Relaxed point defects in PAsIn2 (I-42d)

Each is one defect in a periodic cell, named by the atoms that it adds and removes. Nearby atoms may have rearranged, and its site needn't be the most stable one. Unless it was free, the lattice is the bulk crystal's, which may come from another functional.

One interstitial P atom (As12In24P13, charge -3), loosely relaxed in r2SCAN:
49
Lattice="3.0035 -9.0106 -6.0021 3.0035 9.0106 -6.0021 9.0106 -3.0035 6.0021" pbc="T T T"
P 6.236 -2.842 -8.809
In 4.722 1.329 -7.779
In 4.501 -4.454 -7.743
In 7.608 -1.41 -7.341
P 3.236 2.688 -6.406
As 6.013 -6.017 -6.117
As 5.928 5.992 -6.016
P 8.98 -2.918 -5.886
As 11.923 -0.029 -5.886
As 6.059 0.06 -5.918
In 4.139 4.44 -4.654
In 4.498 -7.562 -4.624
In 13.546 -4.886 -4.578
In 7.559 -4.564 -4.522
In 4.414 -1.497 -4.545
In 7.601 1.569 -4.42
In 10.44 -1.526 -4.319
As 5.847 3.055 -3.156
P 3.114 -6.03 -3.127
As 12.081 -3.2 -3.114
P 2.98 0.048 -3.066
As 6.055 -8.957 -2.996
P 9.079 -6.014 -3.025
As 5.978 -3.03 -3.018
As 11.971 2.951 -2.957
P 8.89 6.013 -3.036
P 8.977 0.012 -2.906
In 7.166 4.742 -1.667
In 1.492 -1.41 -1.568
In 4.556 1.423 -1.558
In 7.575 -7.419 -1.504
In 4.469 -4.575 -1.488
In 10.508 -4.531 -1.471
In 7.463 -1.473 -1.477
In 10.319 -10.78 -1.28
In 10.474 1.397 -1.282
As 8.669 3.211 -0.33
P 12.027 -6.047 -0.056
P 6.029 -5.994 0.002
P 6.026 0.03 0.002
As 9.017 -2.963 0.055
P 11.973 5.837 0.074
In 4.539 -1.47 1.44
P 10.482 1.422 1.386
In 10.577 -7.505 1.498
In 10.611 -1.267 1.453
In 7.664 1.485 1.488
In 7.441 -4.488 1.554
As 8.761 -0.264 3.261

One interstitial P atom (As12In24P13, charge +2, atomic moments summing to 0.5 μB), relaxed in r2SCAN:
49
Lattice="3.0035 -9.0106 -6.0021 3.0035 9.0106 -6.0021 9.0106 -3.0035 6.0021" pbc="T T T"
P 5.964 -3.075 -9.091
In 7.563 -1.513 -7.513
In 4.568 1.595 -7.547
In 4.472 -4.467 -7.44
P 3.028 -8.962 -6.024
As 6.024 -5.994 -5.994
P 9.002 -3.024 -6.028
As 5.963 -0.02 -6.021
P 2.969 3.078 -5.894
In 7.596 1.474 -4.561
In 4.458 -7.486 -4.508
In 7.575 -4.501 -4.496
In 13.553 -4.268 -4.479
In 4.42 -1.52 -4.481
In 10.441 -1.492 -4.547
In 4.787 4.487 -4.475
As 6.024 -8.998 -3.036
P 3.022 -5.971 -3.027
P 8.999 -5.997 -3.003
As 6.027 -2.989 -3.021
P 8.967 -0.052 -3.048
P 3.001 -0.026 -2.98
As 11.946 -2.937 -2.936
As 6.094 2.905 -2.926
In 10.489 1.45 -1.719
In 7.513 4.643 -1.558
In 10.502 -10.55 -1.506
In 7.509 -7.44 -1.505
In 4.554 -4.569 -1.539
In 10.482 -4.588 -1.484
In 1.478 -1.451 -1.483
In 7.489 -1.44 -1.487
In 4.464 1.415 -1.473
As 3.083 -2.962 -0.056
As 9.003 -9.003 -0.013
P 6.01 -6.009 -0.018
P 12.004 -5.992 -0.001
As 8.998 -3.004 -0.018
P 6.012 0.013 -0.012
As 9.036 3.006 0.036
P 10.942 1.809 1.181
In 10.581 -7.514 1.466
In 7.438 -4.502 1.47
In 4.609 -1.48 1.497
In 7.397 1.495 1.526
In 10.535 -1.581 1.552
As 9.043 -5.982 2.948
P 6.039 -2.989 2.977
As 9.004 0.006 2.997

One interstitial P atom (As12In24P13, charge -2, atomic moments summing to 0.5 μB), loosely relaxed in r2SCAN:
49
Lattice="3.0035 -9.0106 -6.0021 3.0035 9.0106 -6.0021 9.0106 -3.0035 6.0021" pbc="T T T"
As 8.999 0.007 -8.96
P 6.168 -2.889 -8.849
In 4.736 1.233 -7.768
In 4.53 -4.408 -7.604
In 7.513 -1.465 -7.32
P 3.277 2.619 -6.352
As 6.004 -6.014 -6.054
P 9.001 3.012 -5.974
As 5.938 5.997 -6.017
P 8.933 -2.905 -5.852
As 6.05 0.042 -5.859
As 11.94 -0.023 -5.915
In 13.574 -4.843 -4.66
In 4.273 4.426 -4.651
In 4.48 -7.571 -4.583
In 7.521 -4.535 -4.471
In 4.391 -1.492 -4.494
In 7.588 1.58 -4.383
In 10.459 -1.531 -4.347
P 3.074 -6.051 -3.09
As 12.066 -3.228 -3.129
As 5.899 3.078 -3.056
P 9 -6.02 -2.987
As 5.947 -3.02 -2.977
P 2.958 0.051 -3.035
As 12.005 2.981 -2.999
P 8.924 6.028 -2.987
P 8.986 -0.008 -2.927
In 7.507 -7.444 -1.474
In 4.451 -4.595 -1.476
In 10.494 -4.56 -1.481
In 7.461 -1.459 -1.466
In 1.485 -1.408 -1.535
In 10.591 1.344 -1.459
In 4.517 1.44 -1.539
In 7.219 4.769 -1.526
In 10.426 -10.602 -1.414
As 8.691 3.098 -0.302
P 12.012 -6.028 -0.015
As 8.995 -2.987 0.035
P 5.958 -0.007 0.002
P 11.957 5.919 0.015
P 10.711 1.464 1.05
In 10.632 -1.352 1.387
In 7.472 1.535 1.443
In 10.577 -7.524 1.497
In 4.514 -1.501 1.494
In 7.413 -4.484 1.552
As 8.906 -0.067 3.07

One interstitial As atom (As13In24P12, charge +1), relaxed in r2SCAN:
49
Lattice="3.0035 -9.0106 -6.0021 3.0035 9.0106 -6.0021 9.0106 -3.0035 6.0021" pbc="T T T"
P 5.937 0.051 -11.575
P 5.958 -3.043 -8.881
As 9.033 0.021 -8.949
P 5.863 3.189 -8.893
In 4.434 -4.502 -7.461
In 7.554 -1.582 -7.513
In 4.443 1.602 -7.481
As 11.986 -0.066 -6.073
As 6.082 0.07 -6.126
P 8.974 -3.014 -5.955
As 5.917 -6.035 -5.936
As 5.976 6.033 -5.631
In 4.554 -1.506 -4.751
In 7.513 -4.519 -4.484
In 10.417 -1.478 -4.497
In 7.513 1.567 -4.494
In 13.464 -4.587 -4.3
In 4.335 4.416 -4.329
In 4.391 -7.321 -4.198
P 3.168 0.164 -3.437
As 11.809 2.905 -3.272
P 8.95 -6.012 -2.985
As 5.95 -2.938 -3.048
P 8.999 0.075 -3.034
As 11.932 -2.962 -2.941
As 5.938 2.932 -2.882
P 9.056 5.916 -2.864
In 1.508 -1.431 -2.497
In 7.475 -1.371 -1.576
In 10.43 -4.557 -1.503
In 4.363 -4.342 -1.487
In 10.449 1.522 -1.478
In 10.601 -10.691 -1.419
In 7.447 -7.395 -1.444
In 4.344 1.323 -1.429
In 7.447 4.528 -1.424
P 5.847 -5.915 -0.069
As 8.922 -2.961 -0.063
As 2.054 -0.743 -0.136
P 11.956 -6.005 -0.048
P 5.978 -0.042 0.015
P 11.989 0.111 -0.046
As 8.961 2.993 0.09
In 10.495 -1.386 1.332
In 10.524 -7.561 1.376
In 7.298 -4.433 1.376
In 7.376 1.461 1.549
In 4.726 -1.488 1.71
As 8.977 -0.065 3.018

One interstitial As atom (As13In24P12, charge -1), loosely relaxed in r2SCAN:
49
Lattice="3.0035 -9.0106 -6.0021 3.0035 9.0106 -6.0021 9.0106 -3.0035 6.0021" pbc="T T T"
P 6.016 -3.05 -9.077
In 7.649 -1.634 -7.768
In 4.364 1.62 -7.733
In 4.522 -4.429 -7.53
As 6.037 -5.984 -6.057
P 9.075 -3.059 -6.079
P 14.951 -2.988 -5.975
As 5.976 5.966 -5.978
As 6.983 -0.886 -5.469
As 5.09 0.874 -5.446
In 4.448 -7.469 -4.586
In 10.363 -1.465 -4.561
In 13.558 -4.515 -4.487
In 7.556 -4.439 -4.538
In 4.311 -1.474 -4.52
In 7.731 1.461 -4.518
In 4.481 4.397 -4.48
As 6.076 -8.973 -3.156
P 3.009 -5.988 -3.072
As 11.918 -3.022 -3.101
P 8.986 -5.982 -3.045
As 5.934 -3.008 -3.003
As 6.114 2.969 -2.985
As 12.014 2.997 -2.986
P 2.894 -0.033 -2.888
P 9.121 0.024 -2.898
In 7.504 -7.437 -1.551
In 7.526 -1.447 -1.557
In 10.491 -10.561 -1.52
In 4.482 -4.581 -1.49
In 10.485 -4.557 -1.524
In 4.523 1.424 -1.547
In 7.568 4.54 -1.5
In 1.432 -1.451 -1.406
In 10.536 1.474 -1.413
P 11.997 -6.008 -0.061
As 8.984 -8.994 -0.028
P 6.028 -6.005 -0.032
As 9.006 -3.004 -0.01
P 6.042 -0.009 -0.047
P 11.977 0.015 0.009
As 9.02 3.01 0.017
In 4.622 -1.53 1.416
In 10.564 -7.484 1.467
In 7.467 -4.517 1.492
In 10.58 -1.518 1.514
In 7.431 1.509 1.487
P 6.024 -3.009 2.973
As 9 0.01 2.991

One interstitial As atom (As13In24P12, charge -3), relaxed in r2SCAN:
49
Lattice="3.0035 -9.0106 -6.0021 3.0035 9.0106 -6.0021 9.0106 -3.0035 6.0021" pbc="T T T"
P 6.274 -2.779 -8.825
In 4.829 1.235 -7.881
In 4.565 -4.341 -7.701
In 7.579 -1.376 -7.293
P 3.338 2.557 -6.522
As 6.049 -5.952 -6.117
P 3.031 -2.992 -6.034
As 5.952 6.032 -6.028
P 8.988 -2.871 -5.863
As 11.917 0.028 -5.864
As 6.087 0.115 -5.861
In 4.312 4.302 -4.797
In 4.548 -7.514 -4.643
In 13.621 -4.819 -4.614
In 7.556 -4.494 -4.498
In 4.427 -1.449 -4.53
In 7.641 1.61 -4.374
In 10.458 -1.501 -4.302
As 12.089 -3.22 -3.163
P 3.153 -6.002 -3.145
P 2.992 0.081 -3.053
As 5.925 3.098 -3.092
As 6.04 -8.926 -2.967
P 9.034 -5.956 -2.986
As 5.985 -2.974 -2.997
As 12 2.986 -2.956
P 8.92 6.046 -2.981
P 9.001 0.025 -2.885
In 1.493 -1.365 -1.556
In 4.559 1.468 -1.559
In 7.547 -7.379 -1.475
In 4.486 -4.541 -1.491
In 10.529 -4.499 -1.465
In 7.244 4.752 -1.537
In 7.474 -1.43 -1.442
In 10.359 -10.603 -1.335
In 10.608 1.327 -1.334
As 8.73 3.123 -0.278
P 6.028 -5.941 0.031
P 5.978 0.036 0.02
P 11.982 5.949 0.025
As 9.026 -2.94 0.067
As 10.724 1.418 1.338
In 10.699 -1.287 1.388
In 10.6 -7.471 1.504
In 4.523 -1.468 1.503
In 7.518 1.546 1.5
In 7.45 -4.448 1.58
As 8.82 -0.102 3.178

One interstitial As atom (As13In24P12, charge +2, atomic moments summing to 0.5 μB), loosely relaxed in r2SCAN:
49
Lattice="3.0035 -9.0106 -6.0021 3.0035 9.0106 -6.0021 9.0106 -3.0035 6.0021" pbc="T T T"
P 6.021 -2.965 -9.001
In 4.561 1.596 -7.502
In 4.434 -4.47 -7.447
In 7.537 -1.519 -7.411
P 3.009 -8.979 -5.979
As 6.058 -5.947 -6.021
P 3.005 -2.952 -6.003
P 9.046 -2.974 -5.972
As 6.02 0.05 -5.98
As 4.186 7.27 -4.772
In 4.482 -7.393 -4.498
In 7.61 -4.467 -4.484
In 13.295 -4.453 -4.48
In 4.47 -1.479 -4.518
In 10.442 -1.441 -4.483
In 7.605 1.523 -4.49
In 4.467 4.321 -4.488
As 6.02 -8.979 -2.998
P 3.007 -5.955 -3.006
P 9.019 -5.988 -2.996
As 6.04 -2.95 -3.014
P 9.028 0.047 -2.985
P 3.06 0.062 -3.043
As 6.061 2.988 -2.952
As 11.953 -2.916 -2.92
In 1.528 -1.423 -1.709
In 10.455 -10.491 -1.566
In 4.633 -4.621 -1.589
In 7.539 -7.423 -1.492
In 10.474 -4.554 -1.477
In 7.534 -1.394 -1.5
In 4.526 1.447 -1.475
In 10.536 1.469 -1.493
In 7.506 4.624 -1.491
As 9.029 -8.988 0.016
P 6.03 -5.998 0.005
As 3.064 -3.02 -0.025
As 8.995 -2.978 -0.001
P 6.025 0.017 -0.001
P 12.01 -0.01 -0.035
As 8.965 2.987 -0.038
In 10.592 -7.469 1.488
In 7.438 -4.465 1.484
In 4.63 -1.465 1.513
In 10.584 -1.502 1.466
In 7.425 1.516 1.516
As 8.981 -6.007 2.955
P 6.009 -2.998 3.003
As 9.038 0.009 2.967

One interstitial As atom (As13In24P12, charge -2, atomic moments summing to 0.6 μB), loosely relaxed in r2SCAN:
49
Lattice="3.0035 -9.0106 -6.0021 3.0035 9.0106 -6.0021 9.0106 -3.0035 6.0021" pbc="T T T"
P 6.241 -2.839 -8.854
In 4.79 1.311 -7.832
In 4.569 -4.385 -7.65
In 7.52 -1.375 -7.314
P 3.272 2.621 -6.417
As 6.055 -5.969 -6.085
P 3.04 -2.997 -6.04
P 8.957 -2.85 -5.876
As 11.929 0.033 -5.885
As 6.042 0.124 -5.864
In 4.394 4.374 -4.692
In 4.534 -7.517 -4.617
In 13.641 -4.77 -4.609
In 7.564 -4.488 -4.492
In 4.423 -1.465 -4.516
In 7.636 1.6 -4.398
In 10.462 -1.498 -4.335
P 3.134 -5.988 -3.13
As 12.095 -3.176 -3.133
As 6.023 -8.944 -2.964
P 9.035 -5.967 -2.994
As 5.989 -2.975 -2.996
P 2.994 0.058 -3.033
As 12.02 3.005 -2.99
As 5.967 3.079 -3.041
P 8.934 6.044 -2.972
P 8.993 0.017 -2.913
In 7.537 -7.387 -1.484
In 4.495 -4.541 -1.494
In 10.538 -4.518 -1.483
In 1.491 -1.377 -1.537
In 4.55 1.456 -1.545
In 7.267 4.767 -1.494
In 10.381 -10.576 -1.362
In 7.477 -1.429 -1.45
In 10.584 1.379 -1.441
As 8.767 3.127 -0.228
P 6.022 -5.952 0.02
As 2.969 -2.975 -0.027
As 9.014 -2.971 0.036
P 5.978 0.02 0.019
P 11.985 5.968 0.015
As 10.79 1.366 1.204
In 10.655 -1.378 1.408
In 10.605 -7.474 1.484
In 4.529 -1.475 1.518
In 7.491 1.533 1.486
In 7.433 -4.453 1.563
As 8.872 -0.089 3.128

One interstitial In atom (As12In25P12, charge +3), relaxed in r2SCAN:
49
Lattice="3.0035 -9.0106 -6.0021 3.0035 9.0106 -6.0021 9.0106 -3.0035 6.0021" pbc="T T T"
P 6.029 -2.985 -9.03
In 4.586 1.539 -7.588
In 7.574 -1.461 -7.444
In 4.542 -4.419 -7.315
As 6.068 -6.009 -5.962
P 3.003 -2.956 -5.977
P 9.024 -2.993 -6.019
As 5.982 0.018 -5.991
P 3.001 3.015 -5.994
In 10.472 -1.471 -4.556
In 7.615 1.505 -4.556
In 4.455 -7.468 -4.487
In 7.6 -4.467 -4.491
In 13.598 -4.3 -4.51
In 4.464 -1.505 -4.475
In 4.68 4.51 -4.518
P 8.999 -0.026 -3.065
As 6.019 -9 -3.039
P 3.022 -5.964 -3.016
P 9.006 -5.969 -2.989
As 6.035 -2.992 -3.014
As 11.969 -2.959 -2.991
P 3.04 -0.023 -2.973
As 6.062 2.933 -2.979
In 10.532 1.444 -1.716
In 7.435 4.683 -1.624
In 7.497 -7.427 -1.534
In 4.553 -4.56 -1.526
In 10.523 -4.574 -1.496
In 1.513 -1.445 -1.509
In 7.519 -1.425 -1.532
In 4.494 1.435 -1.483
In 10.413 -10.645 -1.42
As 3.07 -2.968 -0.058
As 8.988 -3.014 -0.053
As 9.02 -8.959 -0.028
P 6.018 -6.004 -0.031
P 6.01 -0.019 -0.039
P 0.064 0.055 -0.04
As 9.015 3.031 -0.048
In 10.599 -7.499 1.482
In 7.458 -4.524 1.451
In 10.577 -1.686 1.499
In 4.584 -1.484 1.485
In 7.295 1.517 1.49
In 10.525 1.52 1.492
As 9.057 -5.967 2.947
P 6.044 -3 2.946
As 9.012 0.005 3.027

One interstitial In atom (As12In25P12, charge +1), relaxed in r2SCAN:
49
Lattice="3.0035 -9.0106 -6.0021 3.0035 9.0106 -6.0021 9.0106 -3.0035 6.0021" pbc="T T T"
P 6.02 -2.998 -9.024
P 5.98 2.987 -9.015
In 4.538 -4.431 -7.532
In 7.51 -1.569 -7.516
In 4.505 1.542 -7.508
P 3.012 -9.01 -5.996
As 5.987 -6.038 -6.032
P 9.007 -3 -6.015
As 6.015 -0.009 -6.012
P 3.018 2.981 -6.002
P 8.974 3.004 -5.976
As 6.019 5.98 -5.961
In 7.546 -4.511 -4.581
In 4.436 -1.531 -4.575
In 4.44 -7.512 -4.49
In 13.583 -4.495 -4.498
In 10.443 -1.499 -4.519
In 7.561 1.488 -4.487
In 4.444 4.48 -4.48
In 10.291 -7.337 -4.334
As 5.88 -3.139 -3.112
As 6.006 -9.005 -3
As 12.007 -3 -3.018
P 9.036 0.009 -3.001
As 6.016 2.996 -2.987
P 8.879 -5.888 -2.894
P 3.147 -0.116 -2.886
In 7.351 -1.582 -1.696
In 10.714 1.612 -1.683
In 10.51 -10.584 -1.473
In 7.451 -7.452 -1.454
In 4.443 -4.619 -1.475
In 10.525 -4.531 -1.492
In 4.562 1.453 -1.454
In 7.506 4.593 -1.514
In 1.536 -1.45 -1.419
P 12.019 -6.018 -0.066
As 9.001 -9.007 -0.009
As 9.011 -2.98 -0.007
P 6.033 -0.003 0.023
In 9.031 0.02 0.044
As 9.015 3.029 -0.013
In 10.625 -7.531 1.436
In 7.406 -4.46 1.464
In 4.572 -1.492 1.518
In 10.742 -1.666 1.68
As 9.155 -5.866 2.856
P 6.013 -2.991 3.008
As 9.004 -0.002 3.027

One interstitial In atom (As12In25P12, charge +2, atomic moments summing to 0.6 μB), relaxed in r2SCAN:
49
Lattice="3.0035 -9.0106 -6.0021 3.0035 9.0106 -6.0021 9.0106 -3.0035 6.0021" pbc="T T T"
P 6.026 -2.987 -9.016
P 5.974 2.983 -9.003
In 4.545 -4.42 -7.537
In 7.526 -1.557 -7.517
In 4.491 1.533 -7.515
As 5.976 -6.044 -6.03
P 9.012 -2.997 -6.01
As 6.024 0.002 -6.012
P 8.989 3.002 -5.975
As 6.019 5.983 -5.967
In 7.545 -4.512 -4.592
In 4.447 -1.527 -4.584
In 4.429 -7.516 -4.482
In 13.598 -4.508 -4.503
In 10.457 -1.507 -4.513
In 7.56 1.502 -4.48
In 4.431 4.501 -4.481
In 10.275 -7.326 -4.313
As 5.876 -3.15 -3.11
As 6.016 -9.003 -3.013
As 12.015 -3.015 -3.032
P 9.03 0.004 -2.982
As 6.001 2.999 -3.002
P 9.005 6.003 -2.98
P 8.874 -5.875 -2.884
P 3.157 -0.12 -2.882
In 7.336 -1.59 -1.713
In 10.715 1.621 -1.715
In 10.495 -10.591 -1.487
In 7.454 -7.462 -1.456
In 4.44 -4.632 -1.464
In 10.537 -4.517 -1.493
In 4.573 1.459 -1.453
In 7.484 4.571 -1.512
In 1.532 -1.443 -1.414
P 12.014 -6.017 -0.062
P 12.013 -12.009 -0.002
As 9.007 -9.006 -0.01
As 9.019 -2.94 0.007
P 6.067 -0.008 0.033
In 9.032 0.019 0.047
P 11.99 -0.01 -0.005
As 9.009 2.983 -0.007
In 10.63 -7.541 1.44
In 7.394 -4.449 1.47
In 4.576 -1.51 1.529
In 10.769 -1.664 1.697
As 9.16 -5.855 2.844
As 9.008 0 2.994

P in place of one In atom (As12In23P13, charge +1, atomic moments summing to 0.5 μB), loosely relaxed in r2SCAN:
48
Lattice="3.0035 -9.0106 -6.0021 3.0035 9.0106 -6.0021 9.0106 -3.0035 6.0021" pbc="T T T"
P 6.013 -3.04 -8.982
In 4.538 1.532 -7.56
In 4.443 -4.453 -7.505
In 7.499 -1.569 -7.514
P 3.058 3 -6.051
P 8.971 -3.037 -6.013
As 6.016 0.004 -6.012
As 11.963 0.002 -6.02
P 8.992 2.994 -6.002
As 6.033 5.964 -6.017
As 5.847 -6.111 -5.915
P 3.146 -8.828 -5.844
P 4.414 -7.488 -4.489
In 7.525 -4.527 -4.478
In 4.434 -1.5 -4.524
In 10.401 -1.511 -4.513
In 7.545 1.511 -4.476
In 4.451 4.491 -4.497
In 13.627 -4.466 -4.434
P 3.075 -6.105 -3.203
As 5.943 -9.003 -3.116
P 8.996 -6.015 -3.014
As 5.996 -2.985 -3.012
As 11.987 -2.997 -3.017
P 3.004 0.007 -3.022
P 9.011 0.017 -3.001
P 9.05 6.007 -2.956
As 5.98 3.004 -2.947
In 4.526 -4.612 -1.564
In 10.544 -10.512 -1.481
In 7.461 -7.447 -1.544
In 10.483 -4.56 -1.514
In 7.515 -1.425 -1.508
In 4.474 1.398 -1.469
In 10.529 1.444 -1.502
In 7.524 4.569 -1.483
In 1.563 -1.39 -1.447
P 11.991 -5.992 -0.018
As 9.001 -2.999 -0.01
P 6.027 0.01 0.003
As 9.077 3.047 0.01
In 10.608 -1.502 1.448
In 10.535 -7.484 1.461
In 7.451 -4.505 1.505
In 4.618 -1.534 1.488
In 7.468 1.537 1.486
As 9.034 -5.964 3.045
As 9.03 -0.007 2.951

In in place of one P atom (As12In25P11, charge -2), loosely relaxed in r2SCAN:
48
Lattice="3.0035 -9.0106 -6.0021 3.0035 9.0106 -6.0021 9.0106 -3.0035 6.0021" pbc="T T T"
P 6.003 -3.082 -8.927
In 4.515 -4.523 -7.459
In 7.55 -1.58 -7.536
In 4.494 1.58 -7.514
As 6.048 0.004 -6.054
P 3.016 -3.03 -6.001
P 9.061 -2.974 -6.002
P 9.011 3.006 -5.978
As 5.992 5.961 -6.044
As 6.066 -6.006 -5.935
In 4.498 -1.506 -4.565
In 7.633 -4.474 -4.515
In 10.492 -1.48 -4.49
In 7.565 1.498 -4.498
In 4.425 4.506 -4.506
In 4.454 -7.468 -4.414
In 13.565 -4.574 -4.429
P 3.074 -0.014 -3.099
As 6.055 -8.982 -2.957
P 9.013 -6 -2.987
As 6.023 -3.011 -3.014
P 9.007 -0.002 -2.995
As 6.002 3.004 -3.003
P 3.022 -5.95 -2.928
As 11.974 -3.028 -2.947
In 10.419 -10.543 -1.586
In 1.558 -1.466 -1.601
In 7.512 -7.417 -1.462
In 4.535 -4.556 -1.456
In 10.491 -4.571 -1.45
In 7.498 -1.438 -1.499
In 4.473 1.442 -1.517
In 10.503 1.47 -1.502
In 7.531 4.59 -1.523
As 8.991 -8.97 -0.016
As 8.972 -3.007 0.03
P 5.959 -0.017 -0.028
P 11.99 0 -0.004
As 8.96 2.993 -0.002
In 4.47 -1.497 1.444
In 7.395 1.507 1.449
In 10.586 -7.551 1.494
In 7.415 -4.507 1.541
In 10.557 -1.494 1.515
As 9.017 -6.049 2.943
P 5.916 -2.97 2.908
As 8.974 0.051 2.948
In 9.004 -3 5.969

In in place of one P atom (As12In25P11, charge -1, atomic moments summing to 0.6 μB), loosely relaxed in r2SCAN:
48
Lattice="3.0035 -9.0106 -6.0021 3.0035 9.0106 -6.0021 9.0106 -3.0035 6.0021" pbc="T T T"
In 5.999 0.001 -11.976
P 5.989 -3.068 -8.927
In 7.54 -1.589 -7.519
In 4.506 1.573 -7.505
In 4.519 -4.508 -7.44
P 3.016 -3.026 -5.987
P 9.053 -2.982 -5.988
As 6.046 0.002 -6.041
P 8.998 2.996 -6
As 5.928 6.033 -6.045
As 6.08 -5.993 -5.936
In 4.504 -1.511 -4.558
In 7.633 -4.477 -4.489
In 10.489 -1.496 -4.48
In 7.563 1.501 -4.496
In 4.411 4.519 -4.5
In 4.511 -7.453 -4.39
In 13.507 -4.577 -4.396
P 3.08 0.02 -3.111
As 11.989 2.942 -3.084
P 8.901 6.002 -3.108
P 9.015 -6.011 -2.969
As 6.022 -3.004 -3
P 9.016 0.006 -3.004
As 6.002 3.018 -3.013
As 6.068 -9.003 -2.931
P 3.032 -5.957 -2.922
As 11.958 -3.024 -2.916
In 10.44 -10.566 -1.71
In 1.527 -1.441 -1.724
In 4.511 -4.523 -1.454
In 7.509 -1.429 -1.508
In 4.486 1.459 -1.516
In 10.492 1.464 -1.49
In 7.513 4.576 -1.501
In 7.54 -7.448 -1.448
In 10.484 -4.579 -1.433
As 9.059 -9.042 -0.008
As 8.969 -3.001 0.028
P 5.967 -0.014 -0.033
P 12.008 0.014 -0.019
As 8.95 2.981 0.012
In 4.475 -1.477 1.438
In 10.615 -7.558 1.502
In 7.405 -4.517 1.502
In 10.573 -1.484 1.476
In 7.38 1.5 1.462
As 9.011 0.052 2.939

In in place of one As atom (As11In25P12, charge -2), loosely relaxed in r2SCAN:
48
Lattice="3.0035 -9.0106 -6.0021 3.0035 9.0106 -6.0021 9.0106 -3.0035 6.0021" pbc="T T T"
P 6.018 -3.061 -9.058
In 4.504 -4.421 -7.503
In 7.499 -1.619 -7.521
In 4.505 1.601 -7.524
As 5.993 -6.017 -6.004
P 9.02 -3.06 -6.031
P 14.979 -3.006 -5.965
In 6.005 -0.007 -6.017
As 11.967 -0.016 -6.009
As 6.019 5.99 -5.996
In 4.43 -7.509 -4.475
In 7.559 -4.501 -4.505
In 4.403 -1.505 -4.483
In 10.375 -1.522 -4.524
In 7.612 1.486 -4.489
In 4.46 4.456 -4.506
In 13.554 -4.508 -4.45
As 6.033 -9.045 -3.041
P 9.005 -6.009 -3.008
P 2.985 -5.949 -3.05
As 5.984 -3.043 -2.971
As 11.973 -2.961 -3.039
P 9.061 0.018 -2.958
As 6.053 3.018 -2.976
As 12.015 3.005 -2.984
P 2.951 -0.018 -2.94
In 10.501 -10.571 -1.488
In 7.486 -7.448 -1.517
In 4.522 -4.617 -1.476
In 10.528 -4.551 -1.525
In 7.532 -1.45 -1.539
In 10.52 1.447 -1.461
In 4.509 1.451 -1.522
In 7.533 4.564 -1.483
In 1.472 -1.438 -1.445
P 6.066 -5.991 0.037
P 11.967 -6.023 -0.015
As 9.044 -2.981 -0.004
P 6.038 -0.001 -0.038
P 12.003 0.024 -0.007
As 9.018 3.007 0.021
In 10.542 -7.501 1.459
In 7.489 -4.479 1.498
In 4.601 -1.49 1.466
In 10.613 -1.492 1.508
In 7.441 1.499 1.5
P 6.019 -3.001 2.994
As 9.008 -0.005 3.006

In in place of one As atom (As11In25P12, charge -1, atomic moments summing to 0.6 μB), loosely relaxed in r2SCAN:
48
Lattice="3.0035 -9.0106 -6.0021 3.0035 9.0106 -6.0021 9.0106 -3.0035 6.0021" pbc="T T T"
P 5.997 -3.065 -9.067
In 7.511 -1.574 -7.648
In 4.477 1.564 -7.64
In 4.493 -4.424 -7.493
As 6.003 -6.005 -6.018
P 8.962 -2.996 -6.031
P 14.979 -3.001 -5.964
In 6.011 -0.011 -5.963
As 11.978 -0.013 -6.012
P 3.049 2.965 -5.998
As 6.016 5.993 -5.986
In 4.445 -7.501 -4.506
In 7.543 -4.49 -4.502
In 13.55 -4.523 -4.487
In 4.354 -1.51 -4.459
In 10.376 -1.493 -4.533
In 7.653 1.509 -4.464
In 4.483 4.452 -4.496
As 6.065 -9.009 -3.069
As 11.942 -3.01 -3.062
P 3.011 -5.967 -3.04
P 9 -5.998 -3.018
As 5.978 -3.029 -2.972
As 6.053 3.013 -2.963
As 12.022 2.997 -2.968
P 2.941 -0.015 -2.921
P 9.072 0.009 -2.939
In 10.51 -10.568 -1.493
In 7.5 -7.429 -1.508
In 4.526 -4.601 -1.462
In 10.503 -4.571 -1.5
In 7.527 -1.453 -1.526
In 4.512 1.442 -1.511
In 10.551 1.423 -1.451
In 7.508 4.59 -1.48
In 1.47 -1.441 -1.432
P 6.076 -5.977 0.04
P 11.957 -6.037 0.002
As 9.036 -2.986 0.009
P 6.038 -0.002 -0.028
As 9.007 2.997 0
In 10.534 -7.514 1.479
In 7.492 -4.482 1.522
In 4.618 -1.507 1.462
In 10.605 -1.505 1.521
In 7.44 1.501 1.503
P 6.019 -3 3.009
As 9.012 0.002 3.002
